Relaxed structures from a DFT study of these cases:
- Al vacancy in AuAl (P21/m)
- Al on Au's site in AuAl (P21/m)
- Au vacancy in AuAl (P21/m)
- interstitial Au in AuAl (P21/m)
- interstitial Al in AuAl (P21/m)
- Au on Al's site in AuAl (P21/m)

They can include metastable forms and reference structures, such as a clean host or a free molecule. Learned potentials proposed many of the starting structures, and made any amorphous part.

A periodic cell (Al120Au119), relaxed in r2SCAN:
239
Lattice="-5.8495 10.2845 -12.6805 5.8495 10.2845 12.6805 12.8921 10.2845 -6.3193" pbc="T T T"
Au 5.741 17.982 -15.854
Au 1.784 16.288 -15.815
Au 8.108 19.712 -15.817
Al 3.374 18.004 -14.717
Al 6.356 16.274 -13.784
Al 6.358 19.712 -13.808
Au 2.446 16.289 -12.788
Au 8.767 16.277 -12.768
Au 8.769 19.712 -12.782
Au 8.767 23.147 -12.768
Au -1.487 14.571 -12.55
Au 4.844 18.005 -12.555
Au 4.844 14.556 -12.542
Al 7.265 14.546 -11.505
Al 0.933 14.577 -11.533
Al 7.258 17.998 -11.527
Al 7.258 21.425 -11.527
Al 3.93 12.828 -10.611
Al -2.424 12.855 -10.637
Al 3.921 16.272 -10.63
Al 10.239 16.272 -10.606
Al 3.922 19.712 -10.62
Al 10.231 19.712 -10.618
Al 10.239 23.152 -10.606
Al 10.198 26.614 -10.608
Au 5.523 11.045 -9.52
Au -0.833 11.145 -9.526
Au 1.543 12.853 -9.486
Au 5.519 14.547 -9.507
Au -0.828 14.568 -9.53
Au 1.548 16.283 -9.483
Au 7.87 16.273 -9.47
Au 5.503 17.985 -9.516
Au 7.868 19.712 -9.475
Au 5.503 21.439 -9.516
Au 7.87 23.151 -9.47
Au 7.868 12.704 -9.447
Al -3.199 7.71 -8.381
Al -3.199 11.145 -8.381
Al 3.132 11.131 -8.377
Al 9.417 14.521 -8.381
Al 3.139 14.561 -8.38
Al 3.138 17.996 -8.372
Al 9.455 17.993 -8.364
Al 9.455 21.431 -8.364
Al 9.417 24.903 -8.381
Al -0.223 9.427 -7.469
Al 6.179 9.427 -7.541
Al 6.098 12.809 -7.482
Al -0.22 12.859 -7.474
Al -0.212 16.281 -7.478
Al 6.116 16.279 -7.458
Al 6.113 19.712 -7.468
Al 6.116 23.145 -7.458
Au 2.188 9.427 -6.454
Au 8.527 12.82 -6.476
Au 2.197 12.854 -6.455
Au 2.204 16.28 -6.455
Au 8.498 9.427 -6.442
Au 8.527 16.281 -6.437
Au 2.201 19.712 -6.441
Au 8.529 19.712 -6.445
Au 8.527 23.143 -6.437
Au 10.918 11.125 -6.263
Au 10.918 28.299 -6.263
Au -1.73 7.71 -6.219
Au 4.597 7.746 -6.216
Au -1.73 11.145 -6.219
Au 4.597 11.109 -6.216
Au -1.724 14.576 -6.214
Au 4.606 14.556 -6.222
Au 10.915 14.565 -6.225
Au 4.603 17.997 -6.21
Au 10.927 17.994 -6.202
Au 4.603 21.426 -6.21
Au 10.927 21.43 -6.202
Au 10.915 24.859 -6.225
Al 0.684 7.712 -5.198
Al 6.997 7.7 -5.193
Al 0.684 11.143 -5.198
Al 13.329 11.138 -5.19
Al 6.997 11.155 -5.193
Al 7.027 14.534 -5.21
Al 0.685 14.571 -5.197
Al 13.331 14.565 -5.19
Al 0.692 17.989 -5.196
Al 7.021 18 -5.189
Al 13.342 18.017 -5.169
Al 7.021 21.424 -5.189
Al 13.342 21.407 -5.169
Al 7.027 24.89 -5.21
Al 13.331 24.859 -5.19
Al 13.329 28.286 -5.19
Al 3.666 6.009 -4.299
Al 3.657 9.427 -4.285
Al 10.033 9.427 -4.291
Al 3.666 12.846 -4.299
Al 9.988 12.837 -4.314
Al 3.681 16.271 -4.297
Al 10.005 16.271 -4.282
Al 3.693 19.712 -4.286
Al 9.996 19.712 -4.279
Al 10.005 23.153 -4.282
Al 9.988 26.587 -4.314
Au -1.089 4.246 -3.191
Au -1.072 7.716 -3.187
Au 5.254 7.718 -3.176
Au 7.64 9.427 -3.175
Au -1.072 11.139 -3.187
Au 5.254 11.137 -3.176
Au 11.59 11.157 -3.173
Au 11.583 14.549 -3.177
Au -1.089 14.609 -3.191
Au 5.265 14.554 -3.19
Au -1.038 17.979 -3.182
Au 5.269 17.983 -3.181
Au 11.582 17.994 -3.17
Au 1.323 19.712 -3.161
Au 5.269 21.441 -3.181
Au 11.582 21.429 -3.17
Au 11.583 24.875 -3.177
Au 1.293 5.99 -3.148
Au 1.297 9.427 -3.141
Au 1.293 12.865 -3.148
Au 7.633 12.851 -3.135
Au 13.957 12.856 -3.13
Au 1.325 16.262 -3.144
Au 7.636 16.266 -3.147
Au 13.96 16.281 -3.145
Au 7.632 19.712 -3.134
Au 13.949 19.712 -3.062
Au 13.96 23.143 -3.145
Au 7.636 23.158 -3.147
Au 13.957 26.567 -3.13
Al 2.908 4.302 -2.032
Al 2.885 7.707 -2.038
Al 2.885 11.147 -2.038
Al 9.223 11.136 -2.037
Al 2.908 14.553 -2.032
Al 9.227 14.561 -2.027
Al 2.9 17.991 -2.043
Al 9.216 17.983 -2.031
Al 2.9 21.433 -2.043
Al 9.216 21.441 -2.031
Al 9.227 24.862 -2.027
Al -0.428 19.712 -1.157
Al -0.46 2.571 -1.14
Al -0.46 5.996 -1.144
Al 5.875 6.001 -1.125
Al -0.456 9.427 -1.128
Al 5.89 9.427 -1.139
Al -0.46 12.859 -1.144
Al 5.875 12.854 -1.125
Al 12.206 12.866 -1.104
Al -0.46 16.284 -1.14
Al 5.879 16.274 -1.132
Al 12.209 16.284 -1.127
Al 5.865 19.712 -1.134
Al 12.188 19.712 -1.089
Al 5.879 23.15 -1.132
Al 12.209 23.14 -1.127
Au 1.956 2.569 -0.12
Au 1.955 6.005 -0.104
Au 1.963 9.427 -0.12
Au 8.293 9.427 -0.103
Au 1.955 12.85 -0.104
Au 8.295 12.85 -0.108
Au 1.956 16.286 -0.12
Au 8.288 16.28 -0.094
Au 14.621 16.267 -0.12
Au 1.965 19.712 -0.117
Au 8.286 19.712 -0.127
Au 8.288 23.144 -0.094
Au 14.621 23.157 -0.12
Au 14.581 19.712 0.017
Au 4.364 7.721 0.121
Au 4.364 11.134 0.121
Au 10.694 11.134 0.125
Au 4.363 14.568 0.13
Au 10.694 14.583 0.139
Au 4.362 17.992 0.121
Au 10.689 17.984 0.133
Au 4.362 21.431 0.121
Au 10.689 21.44 0.133
Al 6.778 7.716 1.147
Al 6.778 11.139 1.147
Al 6.783 14.563 1.147
Al 6.776 18.003 1.143
Al 6.776 21.421 1.143
Al 13.114 14.593 1.175
Al 13.114 17.98 1.183
Al 13.114 21.444 1.183
Al 3.439 6.009 2.05
Al 3.439 12.846 2.05
Al 3.425 16.285 2.043
Al 3.432 19.712 2.046
Al 9.732 19.712 2.036
Al 3.407 9.427 2.052
Al 9.771 12.867 2.051
Al 9.779 16.311 2.07
Al 16.097 19.712 2.075
Al 16.047 23.094 2.073
Au 5.02 7.726 3.16
Au 7.401 9.427 3.198
Au 5.02 11.129 3.16
Au 7.398 12.856 3.197
Au 5.022 14.572 3.15
Au 11.368 14.592 3.173
Au 7.392 16.286 3.194
Au 13.717 16.436 3.233
Au 5.016 17.994 3.155
Au 11.373 18.095 3.161
Au 7.379 19.712 3.199
Al 15.206 18.252 4.245
Al 15.206 21.171 4.245
Al 2.661 4.28 4.293
Al 2.651 7.717 4.319
Al 2.651 11.138 4.319
Al 8.988 11.143 4.308
Al 2.661 14.575 4.293
Al 8.988 14.579 4.301
Al 8.982 18.009 4.304
Al 5.638 9.427 5.214
Al 5.637 12.858 5.202
Al 5.63 16.28 5.206
Al 11.947 16.33 5.198
Au 8.054 12.86 6.226
Au 8.046 16.285 6.226
Au 14.377 16.319 6.204
Au 4.125 7.71 6.463
Au 4.125 11.145 6.463
Au 4.125 14.564 6.466
Au 10.455 14.583 6.459
Al 6.541 11.151 7.484
Al 6.535 14.569 7.484
Al 9.531 12.869 8.384
Au 4.811 11.16 9.499
Au 7.175 12.878 9.536
Au 11.115 14.585 9.49

A periodic cell (Al121Au119), relaxed in r2SCAN:
240
Lattice="-5.8495 10.2845 -12.6805 5.8495 10.2845 12.6805 12.8921 10.2845 -6.3193" pbc="T T T"
Au 1.771 16.275 -15.801
Au 5.728 17.975 -15.831
Au 8.093 19.712 -15.803
Al 3.357 17.974 -14.675
Al 6.35 16.283 -13.782
Al 6.344 19.712 -13.787
Au 2.438 16.261 -12.764
Au 8.765 16.291 -12.772
Au 8.762 19.712 -12.771
Au 8.765 23.133 -12.772
Au -1.493 14.54 -12.544
Au 4.841 14.551 -12.547
Au 4.838 17.996 -12.526
Al 0.927 14.535 -11.528
Al 7.256 14.566 -11.54
Al 7.255 17.996 -11.512
Al 7.255 21.428 -11.512
Al 10.256 26.524 -10.676
Al -2.429 12.827 -10.637
Al 3.929 12.827 -10.622
Al 3.92 16.268 -10.619
Al 10.232 16.275 -10.6
Al 3.911 19.712 -10.617
Al 10.23 19.712 -10.61
Al 10.232 23.148 -10.6
Au -0.831 11.121 -9.527
Au 5.535 11.108 -9.52
Au 1.557 12.823 -9.485
Au 7.869 12.869 -9.508
Au -0.828 14.54 -9.526
Au 5.503 14.556 -9.516
Au 1.548 16.258 -9.49
Au 7.867 16.271 -9.464
Au 5.498 17.989 -9.506
Au 7.864 19.712 -9.47
Au 5.498 21.435 -9.506
Au 7.867 23.153 -9.464
Al 9.573 11.279 -8.475
Al -3.191 7.725 -8.375
Al -3.191 11.13 -8.375
Al 3.16 11.125 -8.362
Al 3.143 14.542 -8.38
Al 3.125 17.984 -8.381
Al 9.447 17.992 -8.361
Al 9.447 21.432 -8.361
Al 9.448 14.554 -8.345
Al 9.448 24.87 -8.345
Al -0.219 9.427 -7.457
Al -0.203 12.827 -7.48
Al 6.122 12.804 -7.476
Al -0.205 16.252 -7.484
Al 6.114 16.258 -7.453
Al 6.112 19.712 -7.467
Al 6.114 23.166 -7.453
Al 6.035 9.427 -7.424
Al 8.67 9.427 -6.621
Au 2.22 16.245 -6.467
Au 2.221 19.712 -6.466
Au 2.19 9.427 -6.437
Au 8.514 12.733 -6.436
Au 2.195 12.851 -6.444
Au 8.527 16.271 -6.427
Au 8.529 19.712 -6.443
Au 8.527 23.152 -6.427
Au -1.729 7.707 -6.205
Au 4.571 7.699 -6.164
Au 10.853 11.017 -6.197
Au -1.729 11.148 -6.205
Au 4.571 11.156 -6.164
Au -1.722 14.539 -6.241
Au 4.624 14.521 -6.213
Au 10.906 14.542 -6.197
Au 4.604 17.99 -6.226
Au 10.922 17.982 -6.204
Au 4.604 21.434 -6.226
Au 10.922 21.442 -6.204
Au 10.906 24.882 -6.197
Au 10.853 28.407 -6.197
Al 0.685 7.712 -5.182
Al 0.685 11.143 -5.182
Al 13.309 11.109 -5.186
Al 7.043 14.524 -5.201
Al 13.328 14.53 -5.185
Al 0.682 14.563 -5.194
Al 0.726 17.975 -5.244
Al 7.015 17.997 -5.196
Al 13.335 17.986 -5.18
Al 7.015 21.427 -5.196
Al 13.335 21.437 -5.18
Al 7.043 24.9 -5.201
Al 13.328 24.893 -5.185
Al 13.309 28.315 -5.186
Al 6.973 7.776 -5.137
Al 6.973 11.079 -5.137
Al 3.656 5.998 -4.262
Al 3.641 9.427 -4.255
Al 9.976 12.841 -4.281
Al 3.656 12.857 -4.262
Al 3.675 16.269 -4.304
Al 10.01 16.279 -4.272
Al 3.693 19.712 -4.306
Al 10 19.712 -4.29
Al 10.01 23.145 -4.272
Al 9.976 26.583 -4.281
Al 9.991 9.427 -4.169
Au -1.02 17.968 -3.266
Au -1.07 4.282 -3.166
Au -1.076 7.715 -3.177
Au -1.076 11.14 -3.177
Au 11.578 11.164 -3.151
Au 11.583 14.547 -3.172
Au -1.07 14.573 -3.166
Au 5.264 14.57 -3.186
Au 5.264 17.987 -3.19
Au 11.592 18.007 -3.169
Au 1.322 19.712 -3.193
Au 5.264 21.437 -3.19
Au 11.592 21.417 -3.169
Au 11.583 24.877 -3.172
Au 1.296 5.987 -3.131
Au 5.237 7.714 -3.128
Au 1.283 9.427 -3.124
Au 7.626 9.427 -3.125
Au 5.237 11.141 -3.128
Au 13.954 12.835 -3.129
Au 1.296 12.868 -3.131
Au 7.62 12.864 -3.12
Au 1.316 16.265 -3.141
Au 7.637 16.284 -3.148
Au 13.957 16.272 -3.146
Au 7.633 19.712 -3.148
Au 13.969 19.712 -3.138
Au 7.637 23.14 -3.148
Au 13.957 23.152 -3.146
Au 13.954 26.589 -3.129
Al 2.898 18 -2.059
Al 2.898 21.424 -2.059
Al 2.903 4.278 -2.024
Al 2.859 7.708 -2.009
Al 2.859 11.147 -2.009
Al 9.207 11.165 -1.994
Al 2.903 14.577 -2.024
Al 9.219 14.576 -2.023
Al 9.226 17.999 -2.034
Al 9.226 21.425 -2.034
Al 9.219 24.848 -2.023
Al -0.49 2.504 -1.122
Al -0.462 5.982 -1.126
Al 5.87 5.975 -1.108
Al -0.463 9.427 -1.118
Al 5.873 9.427 -1.101
Al -0.462 12.872 -1.126
Al 5.87 12.88 -1.108
Al 12.2 12.856 -1.102
Al 5.881 16.292 -1.134
Al 12.208 16.286 -1.133
Al -0.49 16.351 -1.122
Al 5.877 19.712 -1.143
Al 12.223 19.712 -1.118
Al 5.881 23.132 -1.134
Al 12.208 23.138 -1.133
Au 1.94 2.536 -0.119
Au 1.953 5.973 -0.096
Au 1.957 9.427 -0.087
Au 8.289 9.427 -0.104
Au 1.953 12.882 -0.096
Au 8.287 12.878 -0.084
Au 1.94 16.319 -0.119
Au 8.295 16.304 -0.101
Au 14.62 16.283 -0.122
Au 1.947 19.712 -0.141
Au 8.296 19.712 -0.123
Au 14.639 19.712 -0.099
Au 8.295 23.12 -0.101
Au 14.62 23.14 -0.122
Au 4.357 7.702 0.129
Au 4.357 11.153 0.129
Au 4.356 14.599 0.136
Au 10.691 14.588 0.133
Au 4.358 18.008 0.113
Au 10.71 18.001 0.128
Au 4.358 21.416 0.113
Au 10.71 21.422 0.128
Au 10.688 11.143 0.154
Al 13.105 14.574 1.141
Al 6.773 18.018 1.14
Al 6.773 21.406 1.14
Al 6.78 7.704 1.152
Al 6.78 11.151 1.152
Al 6.777 14.605 1.152
Al 13.138 18.027 1.166
Al 13.138 21.397 1.166
Al 3.442 5.983 2.049
Al 3.442 12.872 2.049
Al 3.42 16.312 2.043
Al 3.408 19.712 2.034
Al 9.757 19.712 2.042
Al 16.108 19.712 2.046
Al 16.105 23.185 2.005
Al 3.454 9.427 2.05
Al 9.769 12.871 2.061
Al 9.779 16.313 2.059
Au 5.031 7.7 3.155
Au 7.395 9.427 3.194
Au 5.031 11.155 3.155
Au 7.397 12.881 3.19
Au 5.022 14.599 3.155
Au 11.353 14.583 3.165
Au 7.407 16.317 3.195
Au 13.719 16.271 3.173
Au 5.018 18.019 3.153
Au 11.384 18.031 3.16
Au 7.403 19.712 3.208
Au 13.817 19.712 3.405
Al 15.422 17.861 4.206
Al 2.647 4.266 4.287
Al 2.657 7.707 4.284
Al 2.657 11.148 4.284
Al 8.974 11.155 4.3
Al 2.647 14.589 4.287
Al 8.993 14.598 4.301
Al 9.009 18.014 4.319
Al 5.652 9.427 5.194
Al 5.644 12.887 5.196
Al 5.647 16.312 5.201
Al 11.971 16.336 5.204
Au 8.07 12.895 6.213
Au 8.045 16.289 6.236
Au 14.364 16.407 6.244
Au 4.143 7.708 6.426
Au 4.143 11.147 6.426
Au 4.128 14.601 6.44
Au 10.473 14.618 6.467
Al 6.576 11.165 7.436
Al 6.532 14.577 7.487
Al 9.524 12.871 8.377
Au 4.829 11.171 9.414
Au 7.165 12.874 9.539
Au 11.114 14.569 9.494
Al 5.406 9.427 11.47

A periodic cell (Al121Au119), relaxed in r2SCAN:
240
Lattice="-5.8495 10.2845 -12.6805 5.8495 10.2845 12.6805 12.8921 10.2845 -6.3193" pbc="T T T"
Al 7.504 21.399 -17.852
Au 1.774 16.278 -15.807
Au 5.712 18.026 -15.845
Au 8.107 19.712 -15.794
Al 3.352 18.004 -14.698
Al 6.344 16.289 -13.797
Al 6.35 19.712 -13.792
Au 2.441 16.278 -12.78
Au 8.762 16.284 -12.778
Au 8.768 19.712 -12.769
Au 8.762 23.139 -12.778
Au -1.484 14.555 -12.55
Au 4.844 14.562 -12.533
Au 4.835 18.004 -12.544
Al 0.935 14.555 -11.533
Al 7.265 14.564 -11.513
Al 7.251 17.992 -11.525
Al 7.251 21.432 -11.525
Al 10.234 26.582 -10.656
Al -2.422 12.828 -10.643
Al 3.952 12.809 -10.611
Al 3.917 16.274 -10.627
Al 10.231 16.272 -10.607
Al 3.925 19.712 -10.617
Al 10.239 19.712 -10.612
Al 10.231 23.151 -10.607
Au 5.558 11.009 -9.553
Au -0.824 11.127 -9.526
Au 7.882 12.738 -9.479
Au 1.565 12.819 -9.491
Au -0.819 14.541 -9.534
Au 5.521 14.552 -9.517
Au 1.548 16.265 -9.487
Au 7.868 16.276 -9.467
Au 5.501 17.981 -9.509
Au 7.866 19.712 -9.484
Au 5.501 21.443 -9.509
Au 7.868 23.148 -9.467
Al -3.184 7.72 -8.371
Al -3.184 11.135 -8.371
Al 3.178 11.128 -8.362
Al 9.594 11.166 -8.353
Al 3.143 14.542 -8.389
Al 9.426 14.529 -8.381
Al 3.129 17.992 -8.38
Al 9.451 17.998 -8.365
Al 9.451 21.426 -8.365
Al 9.426 24.895 -8.381
Al -0.22 9.427 -7.454
Al -0.202 12.839 -7.481
Al 6.118 12.818 -7.491
Al -0.216 16.269 -7.486
Al 6.109 16.262 -7.454
Al 6.125 19.712 -7.474
Al 6.109 23.161 -7.454
Al 5.966 9.427 -7.336
Au 8.471 9.427 -6.629
Au 2.21 16.261 -6.473
Au 2.216 19.712 -6.458
Au 2.204 9.427 -6.447
Au 8.524 12.827 -6.442
Au 2.19 12.86 -6.445
Au 8.529 16.266 -6.449
Au 8.534 19.712 -6.441
Au 8.529 23.158 -6.449
Au 4.575 7.647 -6.152
Au -1.724 7.704 -6.206
Au 10.931 11.106 -6.152
Au -1.724 11.151 -6.206
Au 4.575 11.208 -6.152
Au 4.608 14.53 -6.22
Au 10.921 14.539 -6.226
Au -1.721 14.551 -6.235
Au 4.607 18.004 -6.227
Au 10.924 17.988 -6.211
Au 4.607 21.42 -6.227
Au 10.924 21.435 -6.211
Au 10.921 24.885 -6.226
Au 10.931 28.318 -6.152
Al 0.694 7.714 -5.184
Al 7.024 7.737 -5.172
Al 0.694 11.141 -5.184
Al 7.024 11.118 -5.172
Al 7.017 14.546 -5.197
Al 13.336 14.531 -5.194
Al 0.68 14.57 -5.199
Al 0.713 17.986 -5.233
Al 7.025 17.986 -5.203
Al 13.34 17.996 -5.187
Al 7.025 21.437 -5.203
Al 13.34 21.428 -5.187
Al 7.017 24.878 -5.197
Al 13.336 24.893 -5.194
Al 13.353 28.309 -5.171
Al 3.647 5.978 -4.251
Al 3.648 9.427 -4.274
Al 9.911 9.427 -4.305
Al 9.981 12.842 -4.273
Al 3.647 12.877 -4.251
Al 3.674 16.27 -4.315
Al 10.003 16.26 -4.296
Al 3.7 19.712 -4.297
Al 10.013 19.712 -4.288
Al 10.003 23.164 -4.296
Al 9.981 26.582 -4.273
Au -1.085 4.258 -3.185
Au -1.073 7.707 -3.181
Au 5.24 7.711 -3.161
Au -1.073 11.148 -3.181
Au 5.24 11.144 -3.161
Au 11.561 11.113 -3.165
Au 11.589 14.546 -3.187
Au -1.085 14.597 -3.185
Au 5.26 14.579 -3.174
Au 1.319 16.273 -3.153
Au 13.967 16.27 -3.156
Au -1.015 17.986 -3.233
Au 5.273 17.975 -3.2
Au 11.59 17.983 -3.188
Au 1.333 19.712 -3.174
Au 7.637 19.712 -3.165
Au 5.273 21.449 -3.2
Au 11.59 21.441 -3.188
Au 13.967 23.154 -3.156
Au 11.589 24.878 -3.187
Au 1.287 5.98 -3.132
Au 1.289 9.427 -3.128
Au 7.601 9.427 -3.127
Au 13.95 12.826 -3.13
Au 1.287 12.875 -3.132
Au 7.623 12.861 -3.126
Au 7.639 16.262 -3.147
Au 13.952 19.712 -3.119
Au 7.639 23.162 -3.147
Au 13.95 26.598 -3.13
Al 2.913 17.995 -2.059
Al 9.219 17.98 -2.061
Al 2.913 21.429 -2.059
Al 9.219 21.444 -2.061
Al 2.897 4.276 -2.024
Al 2.871 7.705 -2.023
Al 9.201 11.135 -2.017
Al 2.871 11.15 -2.023
Al 2.897 14.579 -2.024
Al 9.231 14.567 -2.019
Al 9.231 24.857 -2.019
Al 12.198 16.249 -1.16
Al -0.437 19.712 -1.159
Al 5.869 19.712 -1.165
Al 12.198 23.175 -1.16
Al -0.457 2.527 -1.139
Al -0.462 5.981 -1.132
Al 5.87 5.992 -1.12
Al -0.46 9.427 -1.129
Al 5.86 9.427 -1.112
Al -0.462 12.874 -1.132
Al 5.87 12.862 -1.12
Al 12.194 12.851 -1.116
Al -0.457 16.328 -1.139
Al 5.887 16.292 -1.123
Al 12.198 19.712 -1.134
Al 5.887 23.132 -1.123
Au 8.29 19.712 -0.173
Au 1.961 2.544 -0.127
Au 1.955 5.98 -0.098
Au 1.959 9.427 -0.106
Au 8.278 9.427 -0.09
Au 1.955 12.874 -0.098
Au 8.291 12.862 -0.1
Au 14.632 16.239 -0.145
Au 1.961 16.311 -0.127
Au 8.295 16.293 -0.09
Au 1.972 19.712 -0.139
Au 8.295 23.131 -0.09
Au 14.632 23.185 -0.145
Au 14.594 19.712 -0.025
Au 4.353 7.704 0.13
Au 10.684 11.135 0.137
Au 4.353 11.151 0.13
Au 4.365 14.584 0.131
Au 10.694 14.577 0.147
Au 4.371 18.01 0.117
Au 10.687 17.984 0.098
Au 4.371 21.413 0.117
Au 10.687 21.44 0.098
Al 6.771 7.7 1.149
Al 6.771 11.155 1.149
Al 6.785 14.584 1.148
Al 13.096 17.915 1.055
Al 6.783 18.029 1.138
Al 6.783 21.394 1.138
Al 13.096 21.509 1.055
Al 13.115 14.575 1.168
Al 3.431 9.427 2.05
Al 3.428 16.311 2.038
Al 3.419 19.712 2.043
Al 9.699 19.712 1.994
Al 16.084 23.126 2.024
Al 3.448 5.99 2.05
Al 3.448 12.865 2.05
Al 9.766 12.866 2.054
Al 9.801 16.331 2.069
Al 16.109 19.712 2.079
Au 5.03 14.599 3.147
Au 11.408 18.13 3.128
Au 5.024 7.712 3.16
Au 7.398 9.427 3.183
Au 5.024 11.143 3.16
Au 7.398 12.874 3.193
Au 11.37 14.587 3.164
Au 7.415 16.32 3.189
Au 13.731 16.401 3.202
Au 5.026 18.013 3.155
Au 7.404 19.712 3.223
Al 13.594 19.712 3.274
Al 2.661 4.254 4.272
Al 2.644 7.72 4.298
Al 2.644 11.135 4.298
Al 8.978 11.148 4.3
Al 2.661 14.601 4.272
Al 8.992 14.597 4.292
Al 9.028 18.011 4.318
Al 15.444 17.973 4.327
Al 5.652 9.427 5.195
Al 5.634 12.87 5.195
Al 5.648 16.301 5.199
Al 11.967 16.322 5.189
Au 8.059 12.879 6.208
Au 8.04 16.28 6.236
Au 14.374 16.313 6.238
Au 4.125 7.722 6.44
Au 4.125 11.133 6.44
Au 4.129 14.589 6.445
Au 10.458 14.609 6.46
Al 6.562 11.153 7.447
Al 6.53 14.569 7.482
Al 9.524 12.869 8.366
Au 4.834 11.153 9.447
Au 7.169 12.866 9.527
Au 11.11 14.561 9.507
